Relaxed structures from a DFT study of the intrinsic stacking fault on (111) in a random zinc-blende Ga0.25Al0.75As alloy

They can include metastable forms and reference structures, such as a clean host or a free molecule. Learned potentials proposed many of the starting structures, and made any amorphous part.

The alloy (54 Al, 72 As and 18 Ga atoms), relaxed in r2SCAN:
144
Lattice="12.0447 -6.954 0 0 13.908 0 0 -2.318 19.6953" pbc="T T T"
Al 10.037 -5.793 0.408
Al 4.017 -2.319 0.407
Al 8.029 -2.314 0.404
Al 12.042 -2.317 0.409
Ga 2.01 1.162 0.406
Ga 6.021 1.16 0.409
Al 10.035 1.159 0.407
Ga 4.015 4.63 0.407
Al 8.03 4.633 0.409
Al 2.007 8.109 0.408
Al 6.024 8.109 0.406
Al 0 11.591 0.407
As 10.036 -5.793 2.866
As 4.016 -2.316 2.865
As 8.029 -2.318 2.862
As 12.043 -2.315 2.866
As 2.006 1.162 2.867
As 6.021 1.161 2.867
As 10.04 1.162 2.865
As 4.014 4.638 2.867
As 8.031 4.637 2.866
As 2.008 8.117 2.867
As 6.024 8.115 2.865
As 0.002 11.591 2.865
Al 8.03 -4.633 3.686
Al 12.04 -4.632 3.684
Al 2.01 -1.157 3.682
Ga 6.028 -1.157 3.685
Ga 10.03 -1.156 3.687
Al 4.013 2.32 3.681
Ga 8.03 2.313 3.684
Al 2.004 5.799 3.683
Al 6.023 5.795 3.682
Al 10.038 5.795 3.686
Al 0.001 9.274 3.688
Al 4.019 9.275 3.685
As 8.029 -4.641 6.144
As 2.006 -1.159 6.141
As 6.021 -1.159 6.143
As 10.04 -1.16 6.144
As 0.001 2.316 6.143
As 4.013 2.315 6.141
As 8.029 2.316 6.144
As 2.008 5.794 6.143
As 6.023 5.792 6.141
As 10.037 5.791 6.144
As 0.004 9.271 6.145
As 4.016 9.269 6.143
Al 12.042 -6.955 6.963
Ga 6.025 -3.475 6.961
Ga 10.033 -3.477 6.96
Al 4.012 -0.002 6.961
Ga 8.031 -0.005 6.957
Al 2.007 3.478 6.962
Al 6.018 3.474 6.959
Al 10.039 3.471 6.961
Al 8.029 6.95 6.964
Al 0.002 6.955 6.963
Al 4.017 6.951 6.962
Al 2.013 10.433 6.962
As 6.024 -3.477 9.42
As 10.038 -3.477 9.421
As 0 0.001 9.421
As 4.016 0.003 9.418
As 8.028 0.002 9.419
As 2.006 3.477 9.42
As 6.025 3.476 9.418
As 10.037 3.48 9.419
As 0.002 6.955 9.42
As 4.014 6.957 9.42
As 8.03 6.953 9.421
As 2.006 10.431 9.419
Al 10.035 -5.796 10.244
Ga 4.016 -2.315 10.241
Al 8.031 -2.315 10.24
Al 2.009 1.157 10.247
Al 6.02 1.16 10.245
Ga 10.036 1.162 10.243
Al -0.001 4.639 10.245
Ga 4.016 4.636 10.244
Al 8.03 4.636 10.246
Al 2.008 8.115 10.248
Al 6.023 8.11 10.245
Al 0 11.59 10.247
As 10.038 -5.794 12.712
As 4.014 -2.32 12.711
As 8.03 -2.316 12.71
As 12.043 -2.319 12.712
As 2.005 1.157 12.713
As 6.022 1.16 12.711
As 10.035 1.159 12.714
As 4.016 4.637 12.715
As 8.029 4.635 12.714
As 2.011 8.114 12.713
As 6.023 8.113 12.712
As 0 11.59 12.713
Al 12.042 -6.957 13.54
Al 6.024 -3.476 13.534
Al 10.034 -3.476 13.538
Ga 4.015 -0.004 13.541
Al 8.026 0 13.537
Al 2.009 3.476 13.535
Al 6.021 3.476 13.539
Ga 10.037 3.478 13.542
Al 0.004 6.957 13.535
Al 4.018 6.956 13.537
Ga 8.031 6.953 13.545
Al 2.007 10.431 13.537
As 12.042 -6.955 16.007
As 6.022 -3.476 16.004
As 10.035 -3.474 16.006
As 4.015 -0.004 16.008
As 8.031 -0.001 16.005
As 2.009 3.476 16.004
As 6.018 3.475 16.006
As 10.039 3.478 16.011
As 0.004 6.956 16.004
As 4.015 6.951 16.007
As 8.028 6.956 16.012
As 2.009 10.431 16.006
Al 10.036 -5.791 16.824
Ga 4.015 -2.322 16.831
Al 8.026 -2.317 16.826
Al 2.007 1.156 16.821
Al 6.023 1.155 16.822
Al 10.04 1.159 16.823
Al 0.002 4.637 16.823
Al 4.014 4.633 16.829
Al 8.025 4.634 16.821
Ga 2.013 8.116 16.832
Ga 6.017 8.116 16.828
Al 0.004 11.591 16.827
As 10.036 -5.794 19.283
As 4.015 -2.319 19.288
As 8.03 -2.317 19.282
As 12.043 -2.319 19.282
As 2.004 1.16 19.281
As 6.024 1.158 19.282
As 10.037 1.159 19.282
As 4.015 4.634 19.285
As 8.031 4.633 19.282
As 12.043 4.635 19.284
As 2.009 8.111 19.29
As 6.023 8.111 19.287

The alloy (54 Al, 72 As and 18 Ga atoms), relaxed in r2SCAN:
144
Lattice="12.0447 -6.954 0 0 13.908 0 2.0074 1.159 19.6955" pbc="T T T"
Al 8.029 -2.313 0.404
Al 12.042 -2.316 0.409
Ga 2.01 1.162 0.406
Ga 6.021 1.161 0.409
Al 10.035 1.16 0.407
Ga 4.015 4.63 0.407
Al 8.03 4.634 0.409
Al 12.045 4.637 0.406
Al 2.007 8.109 0.408
Al 6.024 8.109 0.406
Al 10.038 8.116 0.407
Al 4.018 11.59 0.407
As 8.028 -2.321 2.862
As 12.042 -2.317 2.866
As 2.004 1.159 2.867
As 6.019 1.158 2.867
As 10.038 1.159 2.866
As 4.012 4.636 2.867
As 8.029 4.634 2.866
As 12.044 4.634 2.865
As 2.006 8.114 2.867
As 6.022 8.112 2.865
As 10.034 8.112 2.866
As 4.015 11.589 2.865
Al 12.039 -4.634 3.683
Ga 6.028 -1.159 3.685
Ga 10.029 -1.158 3.686
Al 4.011 2.318 3.681
Ga 8.029 2.311 3.684
Al 12.044 2.318 3.688
Al 2.004 5.797 3.683
Al 6.022 5.793 3.682
Al 10.037 5.793 3.685
Al 4.018 9.273 3.685
Al 8.028 9.273 3.686
Al 2.008 12.749 3.682
As 12.048 -4.635 6.143
As 6.023 -1.156 6.143
As 10.042 -1.157 6.144
As 4.014 2.318 6.141
As 8.031 2.319 6.144
As 12.05 2.32 6.145
As 2.01 5.797 6.143
As 6.024 5.795 6.141
As 10.038 5.794 6.144
As 4.017 9.272 6.144
As 8.031 9.269 6.144
As 2.008 12.752 6.141
Ga 10.035 -3.475 6.959
Al 4.014 0 6.961
Ga 8.033 -0.003 6.956
Al 12.047 0.003 6.963
Al 2.008 3.481 6.962
Al 6.019 3.476 6.959
Al 10.04 3.473 6.961
Al 4.019 6.953 6.963
Al 8.031 6.952 6.964
Al 12.044 6.955 6.963
Al 2.014 10.436 6.963
Ga 6.026 10.435 6.961
As 10.037 -3.478 9.42
As 4.015 0.002 9.418
As 8.026 -0.001 9.418
As 12.046 -0.001 9.42
As 2.005 3.475 9.42
As 6.023 3.475 9.418
As 10.036 3.478 9.419
As 4.013 6.955 9.421
As 8.03 6.952 9.421
As 12.044 6.954 9.421
As 2.005 10.429 9.421
As 6.024 10.43 9.42
Al 8.033 -2.318 10.24
Al 12.042 -2.318 10.245
Al 2.006 1.156 10.247
Al 6.021 1.161 10.245
Ga 10.035 1.158 10.241
Ga 4.016 4.633 10.245
Al 8.026 4.634 10.247
Al 12.045 4.638 10.248
Al 2.007 8.113 10.249
Al 6.021 8.11 10.245
Al 10.038 8.113 10.243
Ga 4.015 11.59 10.241
As 8.031 -2.318 12.71
As 12.044 -2.319 12.712
As 2.008 1.157 12.713
As 6.022 1.157 12.711
As 10.037 1.159 12.713
As 4.013 4.635 12.714
As 8.028 4.637 12.713
As 12.043 4.638 12.714
As 2.006 8.112 12.714
As 6.024 8.115 12.712
As 10.036 8.113 12.712
As 4.018 11.591 12.712
Ga 10.037 -3.477 13.546
Al 4.016 -0.001 13.536
Al 8.03 0 13.536
Al 12.042 -0.001 13.537
Al 2.004 3.472 13.537
Ga 6.022 3.474 13.541
Al 10.034 3.478 13.536
Al 4.018 6.955 13.536
Al 8.028 6.954 13.54
Ga 12.044 6.957 13.546
Al 2.01 10.435 13.536
Al 6.025 10.432 13.535
As 10.035 -3.475 16.012
As 4.016 -0.001 16.006
As 8.03 0.001 16.005
As 12.043 0.004 16.005
As 2.006 3.476 16.004
As 6.022 3.473 16.009
As 10.039 3.475 16.004
As 4.017 6.953 16.005
As 8.027 6.952 16.006
As 12.046 6.956 16.013
As 2.013 10.433 16.004
As 6.022 10.43 16.005
Ga 8.024 -2.314 16.829
Al 12.045 -2.314 16.823
Al 2.012 1.161 16.826
Ga 6.023 1.155 16.831
Al 10.035 1.16 16.826
Al 4.014 4.633 16.822
Al 8.031 4.632 16.822
Al 12.048 4.635 16.822
Al 2.01 8.115 16.823
Al 6.022 8.111 16.828
Al 10.033 8.112 16.823
Ga 4.021 11.593 16.833
As 8.031 -2.319 19.288
As 12.045 -2.316 19.282
As 2.007 1.16 19.284
As 6.023 1.159 19.287
As 10.038 1.161 19.282
As 4.012 4.638 19.282
As 8.032 4.636 19.281
As 12.046 4.637 19.282
As 2.007 8.114 19.283
As 6.023 8.113 19.285
As 10.039 8.112 19.283
As 4.017 11.589 19.291

The alloy (54 Al, 72 As and 18 Ga atoms), relaxed in r2SCAN:
144
Lattice="12.0447 -6.954 0 0 13.908 0 -2.0074 1.159 19.6953" pbc="T T T"
Al 10.036 -5.792 0.408
Al 4.017 -2.318 0.406
Al 8.028 -2.313 0.404
Ga 2.009 1.163 0.406
Ga 6.021 1.161 0.409
Al 10.034 1.16 0.407
Al -0.003 4.638 0.409
Ga 4.014 4.63 0.408
Al 8.03 4.634 0.408
Al 2.006 8.109 0.408
Al 6.023 8.109 0.406
Al 0 11.591 0.407
As 10.037 -5.796 2.867
As 4.018 -2.319 2.865
As 8.031 -2.321 2.862
As 2.008 1.159 2.867
As 6.022 1.158 2.867
As 10.041 1.159 2.865
As 0 4.637 2.866
As 4.015 4.636 2.867
As 8.033 4.634 2.866
As 2.01 8.114 2.867
As 6.026 8.112 2.865
As 0.003 11.588 2.865
Al 8.031 -4.635 3.687
Al 2.011 -1.159 3.682
Ga 6.03 -1.159 3.685
Ga 10.031 -1.158 3.687
Al -0.003 2.32 3.683
Al 4.014 2.318 3.681
Ga 8.031 2.311 3.684
Al 2.006 5.797 3.683
Al 6.024 5.793 3.682
Al 10.04 5.792 3.685
Al 0.002 9.272 3.688
Al 4.021 9.273 3.685
As 2.005 -1.156 6.141
As 6.019 -1.156 6.143
As 10.038 -1.157 6.144
As -0.001 2.319 6.143
As 4.011 2.318 6.141
As 8.027 2.319 6.144
As 2.006 5.798 6.143
As 6.021 5.795 6.142
As 10.035 5.794 6.144
As 0.002 9.274 6.145
As 4.014 9.272 6.143
As 8.028 9.27 6.144
Ga 6.024 -3.473 6.961
Ga 10.032 -3.475 6.96
Al -0.004 0.001 6.963
Al 4.011 0 6.961
Ga 8.03 -0.002 6.957
Al 2.006 3.481 6.962
Al 6.017 3.476 6.96
Al 10.038 3.474 6.961
Al 0 6.957 6.963
Al 4.016 6.953 6.963
Al 8.028 6.952 6.964
Al 2.011 10.436 6.963
As 6.025 -3.479 9.42
As 10.039 -3.478 9.421
As 0.001 0 9.42
As 4.017 0.001 9.419
As 8.028 -0.001 9.419
As 2.007 3.476 9.419
As 6.025 3.474 9.418
As 10.037 3.478 9.42
As 0.003 6.953 9.42
As 4.016 6.955 9.42
As 8.031 6.952 9.421
As 2.008 10.429 9.42
Ga 4.019 -2.32 10.242
Al 8.031 -2.318 10.241
Al 2.009 1.159 10.246
Al 6.022 1.159 10.245
Ga 10.037 1.158 10.241
Al 0.002 4.636 10.245
Ga 4.014 4.634 10.245
Al 8.028 4.636 10.247
Al 2.009 8.113 10.248
Al 6.024 8.111 10.244
Al 10.036 8.111 10.243
Al 0.003 11.59 10.247
As 10.038 -5.795 12.712
As 4.015 -2.318 12.713
As 8.031 -2.318 12.71
As 2.007 1.157 12.712
As 6.024 1.159 12.712
As 10.036 1.158 12.713
As -0.003 4.634 12.712
As 4.015 4.637 12.714
As 8.028 4.638 12.714
As 2.008 8.114 12.714
As 6.022 8.113 12.712
As 0.003 11.592 12.713
Ga 6.022 -3.476 13.542
Al 10.035 -3.481 13.54
Al 0 0 13.539
Al 4.016 0.002 13.535
Al 8.028 -0.002 13.537
Ga 2.008 3.475 13.54
Al 6.022 3.476 13.537
Al 10.04 3.481 13.535
Al 0.002 6.952 13.536
Al 4.013 6.955 13.539
Ga 8.03 6.958 13.545
Al 2.009 10.431 13.537
As 6.02 -3.475 16.01
As 10.035 -3.478 16.006
As 0 0 16.007
As 4.014 0 16.004
As 8.029 0.004 16.005
As 2.007 3.474 16.008
As 6.022 3.476 16.005
As 10.041 3.478 16.003
As 0.001 6.954 16.005
As 4.011 6.951 16.006
As 8.031 6.956 16.012
As 2.008 10.429 16.007
Al 10.04 -5.793 16.828
Ga 4.01 -2.315 16.829
Al 8.029 -2.314 16.823
Ga 2.007 1.156 16.83
Al 6.019 1.16 16.825
Al 10.039 1.161 16.824
Al -0.001 4.633 16.821
Al 4.015 4.632 16.823
Al 8.032 4.635 16.821
Al 2.006 8.111 16.828
Al 6.017 8.112 16.821
Ga 0.005 11.593 16.832
As 10.035 -5.794 19.285
As 4.015 -2.319 19.287
As 8.028 -2.316 19.283
As 2.007 1.159 19.287
As 6.022 1.161 19.282
As 10.035 1.16 19.283
As -0.004 4.638 19.281
As 4.015 4.636 19.282
As 8.029 4.637 19.281
As 2.007 8.112 19.285
As 6.023 8.112 19.282
As 0.001 11.589 19.29

The alloy (54 Al, 72 As and 18 Ga atoms), relaxed in r2SCAN:
144
Lattice="12.0447 -6.954 0 0 13.908 0 2.0074 1.159 19.6954" pbc="T T T"
Al 8.029 -2.313 0.405
Al 12.043 -2.317 0.409
Ga 2.011 1.163 0.415
Ga 6.02 1.162 0.416
Al 10.033 1.16 0.407
Ga 4.015 4.63 0.415
Al 8.03 4.634 0.409
Al 12.045 4.638 0.407
Al 2.007 8.108 0.408
Al 6.024 8.108 0.407
Al 10.039 8.115 0.408
Al 4.018 11.59 0.406
As 8.03 -2.32 2.863
As 12.044 -2.316 2.867
As 2.007 1.161 2.873
As 6.021 1.16 2.872
As 10.04 1.16 2.866
As 4.014 4.637 2.873
As 8.032 4.636 2.867
As 12.046 4.635 2.866
As 2.009 8.115 2.867
As 6.026 8.113 2.866
As 10.037 8.113 2.868
As 4.018 11.591 2.865
Al 12.039 -4.632 3.686
Ga 6.029 -1.159 3.687
Ga 10.03 -1.157 3.688
Al 4.013 2.319 3.685
Ga 8.031 2.313 3.687
Al 12.046 2.318 3.688
Al 2.004 5.798 3.686
Al 6.024 5.794 3.685
Al 10.039 5.793 3.687
Al 4.02 9.273 3.686
Al 8.031 9.274 3.687
Al 2.01 12.749 3.683
As 12.044 -4.637 6.145
As 6.02 -1.158 6.145
As 10.038 -1.159 6.146
As 4.011 2.316 6.145
As 8.027 2.317 6.147
As 12.046 2.318 6.146
As 2.006 5.796 6.145
As 6.021 5.793 6.143
As 10.035 5.793 6.146
As 4.014 9.27 6.144
As 8.028 9.268 6.145
As 2.005 12.75 6.143
Ga 10.032 -3.476 6.962
Al 4.011 -0.002 6.962
Ga 8.03 -0.004 6.96
Al 12.045 0.002 6.965
Al 2.005 3.479 6.964
Al 6.017 3.475 6.962
Al 10.038 3.472 6.962
Al 4.016 6.952 6.965
Al 8.028 6.951 6.966
Al 12.041 6.954 6.965
Al 2.011 10.434 6.964
Ga 6.024 10.433 6.962
As 10.04 -3.477 9.424
As 4.017 0.002 9.42
As 8.029 0.002 9.422
As 12.048 0.001 9.423
As 2.007 3.477 9.422
As 6.026 3.477 9.421
As 10.039 3.479 9.421
As 4.016 6.955 9.424
As 8.031 6.954 9.423
As 12.046 6.955 9.424
As 2.008 10.431 9.423
As 6.026 10.431 9.421
Al 8.032 -2.317 10.236
Al 12.046 -2.316 10.241
Al 2.011 1.159 10.243
Al 6.021 1.161 10.24
Ga 10.037 1.159 10.238
Ga 4.016 4.634 10.242
Al 8.031 4.636 10.242
Al 12.046 4.638 10.243
Al 2.009 8.114 10.245
Al 6.024 8.112 10.241
Al 10.036 8.112 10.238
Ga 4.017 11.59 10.238
As 8.028 -2.316 12.696
As 12.041 -2.319 12.7
As 2.004 1.157 12.7
As 6.025 1.156 12.697
As 10.035 1.157 12.7
As 4.016 4.637 12.701
As 8.028 4.633 12.699
As 12.047 4.637 12.7
As 2.008 8.112 12.701
As 6.019 8.112 12.698
As 10.038 8.116 12.698
As 4.014 11.589 12.7
Al 12.045 -4.635 13.529
Al 6.019 -1.161 13.521
Al 10.034 -1.162 13.523
Ga 4.017 2.316 13.521
Al 8.028 2.317 13.524
Al 12.042 2.318 13.523
Al 2.004 5.792 13.523
Al 6.027 5.795 13.525
Ga 10.035 5.797 13.523
Al 4.016 9.275 13.524
Ga 8.028 9.273 13.525
Al 2.01 12.749 13.525
As 12.049 -4.637 15.994
As 6.021 -1.158 15.991
As 10.036 -1.159 15.991
As 4.016 2.317 15.992
As 8.029 2.317 15.991
As 12.041 2.315 15.991
As 2.008 5.794 15.991
As 6.023 5.798 15.991
As 10.036 5.794 15.993
As 4.015 9.275 15.992
As 8.028 9.274 15.994
As 2.01 12.748 15.992
Ga 8.027 -2.316 16.821
Al 12.043 -2.319 16.818
Al 2.013 1.156 16.817
Ga 6.022 1.16 16.823
Al 10.031 1.158 16.818
Al 4.02 4.635 16.814
Al 8.025 4.634 16.815
Al 12.046 4.633 16.814
Al 2.006 8.114 16.816
Al 6.021 8.115 16.817
Al 10.039 8.115 16.813
Ga 4.019 11.592 16.827
As 8.031 -2.32 19.289
As 12.044 -2.317 19.285
As 2.011 1.161 19.285
As 6.023 1.161 19.29
As 10.034 1.162 19.284
As 4.014 4.637 19.284
As 8.03 4.636 19.284
As 12.045 4.637 19.283
As 2.005 8.113 19.284
As 6.023 8.11 19.285
As 10.04 8.111 19.283
As 4.016 11.589 19.293

The alloy (54 Al, 72 As and 18 Ga atoms), relaxed in r2SCAN:
144
Lattice="12.0447 -6.954 0 0 13.908 0 -2.0074 1.159 19.6967" pbc="T T T"
Al 10.04 -5.793 0.406
Al 4.016 -2.318 0.407
Al 8.029 -2.313 0.403
Ga 2.011 1.164 0.413
Ga 6.02 1.163 0.416
Al 10.031 1.159 0.405
Al -0.004 4.637 0.409
Ga 4.015 4.63 0.415
Al 8.03 4.633 0.408
Al 2.006 8.108 0.406
Al 6.024 8.107 0.406
Al 0.001 11.592 0.405
As 10.036 -5.795 2.866
As 4.016 -2.318 2.866
As 8.029 -2.32 2.861
As 2.005 1.16 2.873
As 6.02 1.159 2.872
As 10.038 1.16 2.864
As -0.003 4.638 2.867
As 4.013 4.637 2.873
As 8.031 4.636 2.866
As 2.007 8.116 2.865
As 6.024 8.113 2.866
As 0.001 11.589 2.864
Al 8.03 -4.634 3.686
Al 2.009 -1.159 3.685
Ga 6.029 -1.159 3.687
Ga 10.029 -1.157 3.687
Al -0.006 2.322 3.686
Al 4.012 2.319 3.685
Ga 8.031 2.313 3.686
Al 2.003 5.799 3.684
Al 6.024 5.794 3.684
Al 10.039 5.793 3.685
Al 0 9.272 3.687
Al 4.019 9.272 3.686
As 2.008 -1.158 6.144
As 6.022 -1.158 6.145
As 10.04 -1.159 6.145
As 0.002 2.317 6.145
As 4.014 2.316 6.145
As 8.03 2.317 6.146
As 2.009 5.796 6.144
As 6.024 5.793 6.143
As 10.039 5.793 6.144
As 0.005 9.272 6.144
As 4.017 9.27 6.145
As 8.031 9.268 6.143
Ga 6.026 -3.475 6.962
Ga 10.034 -3.476 6.961
Al -0.001 0 6.965
Al 4.014 -0.001 6.964
Ga 8.032 -0.004 6.959
Al 2.008 3.48 6.964
Al 6.02 3.475 6.962
Al 10.04 3.472 6.961
Al 0.002 6.956 6.964
Al 4.018 6.952 6.965
Al 8.031 6.951 6.964
Al 2.013 10.433 6.965
As 6.022 -3.477 9.422
As 10.037 -3.477 9.423
As -0.001 0.001 9.424
As 4.014 0.002 9.422
As 8.026 0.001 9.422
As 2.005 3.477 9.422
As 6.022 3.477 9.421
As 10.035 3.479 9.42
As 0 6.955 9.421
As 4.012 6.956 9.423
As 8.028 6.953 9.421
As 2.004 10.431 9.424
Ga 4.015 -2.318 10.239
Al 8.031 -2.317 10.236
Al 2.008 1.16 10.244
Al 6.019 1.162 10.242
Ga 10.035 1.159 10.238
Al -0.002 4.638 10.242
Ga 4.014 4.635 10.243
Al 8.029 4.636 10.242
Al 2.006 8.114 10.245
Al 6.022 8.112 10.24
Al 10.034 8.112 10.238
Al -0.002 11.591 10.244
As 10.042 -5.794 12.697
As 4.014 -2.318 12.702
As 8.03 -2.317 12.696
As 2.006 1.157 12.701
As 6.026 1.156 12.699
As 10.036 1.156 12.701
As -0.001 4.634 12.7
As 4.017 4.639 12.702
As 8.03 4.634 12.699
As 2.009 8.114 12.701
As 6.02 8.112 12.698
As 0.003 11.59 12.701
Al 2.009 -1.158 13.525
Al 6.02 -1.162 13.524
Al 10.037 -1.162 13.525
Al 0.004 2.318 13.531
Ga 4.014 2.317 13.522
Al 8.03 2.319 13.525
Al 2.005 5.794 13.524
Al 6.028 5.796 13.526
Ga 10.038 5.795 13.526
Al -0.002 9.273 13.524
Al 4.016 9.274 13.525
Ga 8.032 9.269 13.523
As 8.034 -4.639 15.992
As 2.009 -1.157 15.994
As 6.02 -1.162 15.991
As 10.038 -1.16 15.992
As 0.005 2.319 15.995
As 4.014 2.319 15.992
As 8.027 2.314 15.991
As 2.007 5.8 15.991
As 6.022 5.795 15.992
As 10.037 5.794 15.994
As -0.002 9.272 15.992
As 4.015 9.275 15.992
Al 10.046 -5.796 16.815
Ga 4.012 -2.316 16.827
Al 8.029 -2.32 16.814
Ga 2.011 1.16 16.826
Al 6.016 1.156 16.814
Al 10.036 1.16 16.818
Al 0.004 4.636 16.819
Al 4.01 4.637 16.815
Al 8.029 4.632 16.816
Al 2.007 8.118 16.819
Al 6.024 8.115 16.816
Ga 0.003 11.592 16.822
As 10.041 -5.793 19.283
As 8.029 -2.318 19.282
As 2.008 1.161 19.292
As 6.017 1.162 19.281
As 10.034 1.159 19.285
As -0.001 4.638 19.287
As 4.014 4.636 19.284
As 8.03 4.636 19.284
As 2.007 8.11 19.285
As 6.026 8.111 19.284
As 0.001 11.589 19.29
As 4.015 11.588 19.292

The alloy (54 Al, 72 As and 18 Ga atoms), relaxed in r2SCAN:
144
Lattice="12.0447 -6.954 0 0 13.908 0 0 -2.318 19.6954" pbc="T T T"
Al 10.039 -5.793 0.409
Al 4.017 -2.319 0.407
Al 8.029 -2.313 0.404
Al 12.042 -2.317 0.409
Ga 2.01 1.163 0.414
Ga 6.02 1.162 0.416
Al 10.032 1.159 0.408
Ga 4.015 4.629 0.416
Al 8.029 4.633 0.409
Al 2.007 8.108 0.407
Al 6.023 8.107 0.406
Al 0.001 11.592 0.407
As 10.036 -5.797 2.868
As 4.017 -2.319 2.866
As 8.03 -2.321 2.863
As 12.042 -2.317 2.867
As 2.005 1.16 2.873
As 6.021 1.159 2.872
As 10.039 1.159 2.867
As 4.014 4.636 2.873
As 8.031 4.634 2.867
As 2.008 8.115 2.867
As 6.025 8.112 2.866
As 0.001 11.588 2.866
Al 8.03 -4.635 3.687
Al 12.039 -4.633 3.687
Al 2.009 -1.16 3.684
Ga 6.029 -1.159 3.686
Ga 10.03 -1.158 3.689
Al 4.013 2.318 3.685
Ga 8.031 2.312 3.688
Al 2.003 5.798 3.685
Al 6.024 5.794 3.685
Al 10.038 5.792 3.687
Al 0.001 9.271 3.688
Al 4.019 9.272 3.686
As 8.029 -4.638 6.145
As 2.006 -1.155 6.143
As 6.021 -1.155 6.144
As 10.039 -1.156 6.146
As 0.001 2.32 6.145
As 4.013 2.32 6.144
As 8.029 2.319 6.147
As 2.008 5.799 6.145
As 6.023 5.796 6.144
As 10.037 5.795 6.146
As 0.003 9.274 6.146
As 4.016 9.273 6.144
Al 12.043 -6.952 6.965
Ga 6.025 -3.473 6.962
Ga 10.033 -3.474 6.963
Al 4.013 0.001 6.962
Ga 8.031 -0.002 6.96
Al 2.007 3.482 6.964
Al 6.018 3.477 6.962
Al 10.039 3.474 6.962
Al 0.001 6.958 6.965
Al 4.017 6.954 6.965
Al 8.03 6.953 6.966
Al 2.012 10.436 6.964
As 6.024 -3.48 9.421
As 10.038 -3.48 9.424
As 0 -0.001 9.424
As 4.016 -0.001 9.42
As 8.028 -0.001 9.423
As 2.006 3.474 9.422
As 6.024 3.474 9.421
As 10.037 3.476 9.421
As 0.001 6.952 9.422
As 4.014 6.952 9.424
As 8.03 6.95 9.422
As 2.006 10.428 9.422
Al 10.035 -5.798 10.239
Ga 4.016 -2.32 10.237
Al 8.031 -2.319 10.237
Al 2.01 1.157 10.242
Al 6.02 1.159 10.241
Ga 10.036 1.157 10.239
Al 0 4.636 10.241
Ga 4.015 4.632 10.242
Al 8.03 4.634 10.243
Al 2.008 8.112 10.244
Al 6.023 8.11 10.24
Al 0 11.589 10.243
As 10.039 -5.791 12.698
As 4.014 -2.319 12.698
As 8.03 -2.315 12.696
As 12.043 -2.318 12.699
As 2.004 1.158 12.699
As 6.027 1.158 12.698
As 10.036 1.159 12.701
As 4.016 4.64 12.701
As 8.028 4.636 12.7
As 2.008 8.114 12.701
As 6.019 8.113 12.698
As 0.002 11.592 12.7
Ga 8.027 -4.637 13.524
Al 2.011 -1.158 13.525
Al 6.018 -1.162 13.522
Al 10.037 -1.16 13.523
Al 0.001 2.32 13.529
Ga 4.015 2.319 13.52
Al 8.031 2.32 13.525
Al 2.005 5.796 13.524
Al 6.027 5.799 13.526
Ga 10.036 5.798 13.524
Al 0 9.273 13.524
Al 4.016 9.274 13.521
As 8.028 -4.635 15.993
As 2.011 -1.16 15.992
As 6.018 -1.16 15.989
As 10.035 -1.16 15.991
As 0.002 2.319 15.994
As 4.015 2.322 15.992
As 8.03 2.317 15.992
As 2.007 5.796 15.992
As 6.022 5.797 15.992
As 10.04 5.792 15.994
As 0.001 9.271 15.992
As 4.015 9.275 15.991
Al 10.037 -5.797 16.813
Ga 4.016 -2.318 16.829
Al 8.023 -2.316 16.814
Al 12.043 -2.315 16.818
Al 2.012 1.157 16.815
Al 6.019 1.157 16.813
Al 10.038 1.157 16.818
Al 4.015 4.639 16.816
Al 8.03 4.637 16.816
Ga 2.011 8.115 16.824
Ga 6.02 8.116 16.821
Al 0.008 11.589 16.816
As 10.036 -5.795 19.282
As 4.015 -2.317 19.293
As 8.026 -2.316 19.281
As 12.042 -2.318 19.286
As 2.007 1.16 19.285
As 6.021 1.158 19.283
As 10.037 1.159 19.286
As 4.015 4.632 19.284
As 8.033 4.634 19.285
As 2.008 8.111 19.291
As 6.023 8.111 19.289
As 0.002 11.592 19.284
